Relaxed structures: Ge/Si0.03125Ge0.96875 on Si0.3125Ge0.6875(001)

Each layer is strained to the substrate's lattice, and an alloy is one quasirandom cell.

A superlattice of the two layers (Ge94Si2), relaxed in r2SCAN:
96
Lattice="7.8941 0 0 0 7.8941 0 0 0 34.1754" pbc="T T T"
Ge 0 0 0.719
Ge 3.947 0 0.718
Ge 0 3.947 0.717
Ge 3.947 3.947 0.706
Ge 1.974 0 2.143
Ge 5.92 0 2.143
Ge 1.976 3.947 2.139
Ge 5.918 3.947 2.139
Ge 1.974 1.974 3.566
Ge 5.92 1.974 3.566
Ge 1.974 5.92 3.566
Ge 5.92 5.92 3.566
Ge 0 1.974 4.991
Ge 3.947 1.974 4.992
Ge 0 5.92 4.991
Ge 3.947 5.92 4.992
Ge 0 0 6.416
Ge 3.947 0 6.417
Ge 0 3.947 6.417
Ge 3.947 3.947 6.417
Ge 1.974 0 7.842
Ge 5.92 0 7.842
Ge 1.974 3.947 7.842
Ge 5.92 3.947 7.842
Ge 1.974 1.974 9.268
Ge 5.92 1.974 9.268
Ge 1.974 5.92 9.268
Ge 5.92 5.92 9.268
Ge 0 1.974 10.692
Ge 3.947 1.975 10.695
Ge 0 5.92 10.692
Ge 3.947 5.919 10.695
Ge 0 0 12.116
Ge 3.947 0 12.118
Ge 0 3.947 12.119
Ge 3.947 3.947 12.125
Ge 1.972 0 13.542
Ge 5.922 0 13.542
Ge 1.969 3.947 13.55
Ge 5.925 3.947 13.55
Ge 1.968 1.969 14.973
Ge 5.926 1.969 14.973
Ge 1.968 5.925 14.973
Ge 5.926 5.925 14.973
Ge 0 1.948 16.412
Ge 3.947 1.972 16.389
Ge 0 5.947 16.412
Ge 3.947 5.922 16.389
Si 0 0 17.811
Ge 3.947 0 17.813
Ge 0 3.947 17.812
Ge 3.947 3.947 17.811
Ge 1.944 0 19.21
Ge 5.95 0 19.21
Ge 1.973 3.947 19.235
Ge 5.921 3.947 19.235
Ge 1.97 1.968 20.651
Ge 5.925 1.968 20.651
Ge 1.97 5.926 20.651
Ge 5.925 5.926 20.651
Ge 0 1.973 22.08
Ge 3.947 1.969 22.075
Ge 0 5.921 22.08
Ge 3.947 5.925 22.075
Ge 0 0 23.504
Ge 3.947 0 23.505
Ge 0 3.947 23.504
Ge 3.947 3.947 23.505
Ge 1.973 0 24.929
Ge 5.921 0 24.929
Ge 1.969 3.947 24.935
Ge 5.925 3.947 24.935
Ge 1.968 1.97 26.359
Ge 5.926 1.97 26.359
Ge 1.968 5.925 26.359
Ge 5.926 5.925 26.359
Ge 0 1.946 27.8
Ge 3.947 1.973 27.775
Ge 0 5.948 27.8
Ge 3.947 5.921 27.775
Si 0 0 29.199
Ge 3.947 0 29.199
Ge 0 3.947 29.199
Ge 3.947 3.947 29.199
Ge 1.945 0 30.598
Ge 5.949 0 30.598
Ge 1.973 3.947 30.624
Ge 5.921 3.947 30.624
Ge 1.969 1.968 32.039
Ge 5.925 1.968 32.039
Ge 1.969 5.927 32.039
Ge 5.925 5.927 32.039
Ge 0 1.973 33.469
Ge 3.947 1.966 33.46
Ge 0 5.921 33.469
Ge 3.947 5.928 33.46
